Relaxed crystal structures

PAt3O4 (P4/nmm), relaxed in r2SCAN+rVV10:
{"group": "P4/nmm", "origin": 2, "cell": {"a": 6.745, "c": 9.879}, "sites": [["P", "2a", 0.75, 0.25, 0], ["At", "2c", 0.25, 0.25, 0.0812], ["At", "2c", 0.25, 0.25, 0.4355], ["At", "2c", 0.25, 0.25, 0.7287], ["O", "8i", 0.25, 0.5704, 0.0959]]}

PAt3O4 (P4/n), relaxed in r2SCAN+rVV10:
{"group": "P4/n", "origin": 2, "cell": {"a": 6.619, "c": 8.671}, "sites": [["P", "2a", 0.75, 0.25, 0], ["At", "2c", 0.25, 0.25, 0.0939], ["At", "4e", 0, 0, 0.5], ["O", "8g", 0.3165, 0.5749, 0.1058]]}

PAt3O4 (R3), relaxed in r2SCAN+rVV10:
{"group": "R3", "cell": {"a": 8.891, "c": 12.55}, "sites": [["P", "3a", 0, 0, 0], ["O", "3a", 0, 0, 0.1271], ["O", "9b", 0.1817, 0.138, -0.0365], ["At", "9b", 0.2488, 0.3804, -0.1178]]}

PAt3O4 (Cccm), relaxed in r2SCAN+rVV10:
{"group": "Cccm", "cell": {"a": 4.712, "b": 15.669, "c": 12.03}, "sites": [["P", "4a", 0, 0, 0.25], ["At", "8l", 0.223, 0.08, 0], ["At", "4f", 0.25, 0.75, 0], ["O", "16m", 0.1949, 0.0585, 0.1803]]}

PAt3O4 (P2/c), relaxed in r2SCAN+rVV10:
{"group": "P2/c", "cell": {"a": 9.512, "b": 8.618, "c": 9.39, "beta": 90.04}, "sites": [["P", "4g", 0.2502, 0.4996, 0.0008], ["At", "2a", 0, 0, 0], ["At", "2d", 0.5, 0, 0], ["At", "2e", 0, 0.5938, 0.25], ["At", "2f", 0.5, 0.4072, 0.25], ["At", "4g", 0.2495, 0.0107, 0.2909], ["O", "4g", 0.1346, 0.3924, 0.5598], ["O", "4g", 0.1903, 0.3937, 0.883], ["O", "4g", 0.3084, 0.3926, 0.1187], ["O", "4g", 0.3681, 0.3954, 0.442]]}

At (Cmcm), no spin, relaxed in r2SCAN+rVV10:
{"group": "Cmcm", "cell": {"a": 7.442, "b": 4.912, "c": 9.896}, "sites": [["At", "4a", 0, 0, 0], ["At", "4c", 0, 0.3797, 0.25]]}

PAt3O4 (P2/c), relaxed in r2SCAN+rVV10:
{"group": "P2/c", "cell": {"a": 8.656, "b": 4.487, "c": 9.753, "beta": 106.02}, "sites": [["P", "2e", 0, 0.0083, 0.25], ["At", "2c", 0, 0.5, 0], ["O", "4g", 0.1093, 0.2097, 0.1871], ["O", "4g", 0.8942, 0.81, 0.1305], ["At", "2b", 0.5, 0.5, 0], ["At", "2f", 0.5, 0.9092, 0.25]]}

PAt3O4 (P-1), relaxed in r2SCAN+rVV10:
{"group": "P-1", "cell": {"a": 9.483, "b": 16.96, "c": 9.353, "alpha": 82.02, "beta": 90.05, "gamma": 89.42}, "sites": [["P", "2i", 0.2616, 0.1305, 0.968], ["P", "2i", 0.7612, 0.131, 0.4669], ["P", "2i", 0.7602, 0.131, 0.9678], ["P", "2i", 0.2605, 0.1309, 0.4681], ["At", "2i", 0.011, 0.1799, 0.2057], ["At", "2i", 0.511, 0.1797, 0.7055], ["At", "2i", 0.0106, 0.0834, 0.7309], ["At", "2i", 0.5108, 0.0832, 0.231], ["O", "2i", 0.1397, 0.0786, 0.5372], ["O", "2i", 0.2059, 0.0773, 0.8598], ["O", "2i", 0.3177, 0.076, 0.1023], ["O", "2i", 0.3795, 0.0753, 0.427], ["O", "2i", 0.8789, 0.0754, 0.9262], ["O", "2i", 0.8182, 0.0768, 0.6012], ["O", "2i", 0.7069, 0.0774, 0.3586], ["O", "2i", 0.6393, 0.0787, 0.0367], ["O", "2i", 0.1424, 0.1855, 0.0105], ["O", "2i", 0.2054, 0.1854, 0.3331], ["O", "2i", 0.3171, 0.1855, 0.5737], ["O", "2i", 0.3804, 0.1845, 0.8989], ["O", "2i", 0.8786, 0.1861, 0.3976], ["O", "2i", 0.8173, 0.185, 0.074], ["O", "2i", 0.7053, 0.1859, 0.8332], ["O", "2i", 0.6405, 0.185, 0.5093], ["At", "2i", -0.0024, 0.3855, 0.9043], ["At", "2i", 0.0072, 0.3882, 0.4027], ["At", "2i", 0.5022, 0.3855, 0.907], ["At", "2i", 0.5027, 0.388, 0.4013], ["At", "2i", 0.2526, 0.3912, 0.1899], ["At", "2i", 0.252, 0.3831, 0.6976], ["At", "2i", 0.7522, 0.3893, 0.1164], ["At", "2i", 0.7529, 0.3855, 0.6109]]}

PAt3O4 (Pbcn), relaxed in r2SCAN+rVV10:
{"group": "Pbcn", "cell": {"a": 11.518, "b": 7.478, "c": 8.452}, "sites": [["P", "4c", 0, 0.6502, 0.25], ["At", "4a", 0, 0, 0], ["At", "8d", 0.2805, 0.882, 0.2466], ["O", "8d", 0.0806, 0.7677, 0.3549], ["O", "8d", 0.9228, 0.5354, 0.3588]]}

PAt3O4 (P21/m), relaxed in r2SCAN+rVV10:
{"group": "P2_1/m", "cell": {"a": 6.706, "b": 12.903, "c": 9.336, "beta": 89.58}, "sites": [["P", "4f", 0.7459, 0.3673, 0.9497], ["O", "2e", 0.8, 0.25, -0.0077], ["O", "4f", 0.6955, 0.4232, 0.0875], ["O", "4f", 0.073, 0.5869, 0.128], ["O", "4f", 0.4258, 0.6352, 0.1576], ["O", "2e", 0.2075, 0.25, 0.787], ["At", "4f", 0.746, 0.6037, 0.1312], ["At", "2c", 0, 0, 0.5], ["At", "2d", 0.5, 0, 0.5], ["At", "2e", -0.0131, 0.25, 0.4456], ["At", "2e", 0.4883, 0.25, 0.4457]]}

PAt3O4 (Fdd2), relaxed in r2SCAN+rVV10:
{"group": "Fdd2", "cell": {"a": 7.885, "b": 10.484, "c": 21.419}, "sites": [["At", "8a", 0, 0, 0], ["P", "8a", 0, 0, 0.7182], ["At", "16b", 0.2548, 0.9337, 0.1015], ["O", "16b", 0.1042, 0.1974, 0.0091], ["O", "16b", 0.4395, 0.8862, 0.178]]}

PAt3O4 (Pbcn), relaxed in r2SCAN+rVV10:
{"group": "Pbcn", "cell": {"a": 6.448, "b": 11.958, "c": 9.948}, "sites": [["P", "4c", 0, 0.3113, 0.25], ["At", "4a", 0, 0, 0], ["At", "8d", 0.158, 0.3291, 0.5665], ["O", "8d", 0.0046, 0.3863, 0.3757], ["O", "8d", 0.1962, 0.2359, 0.253]]}
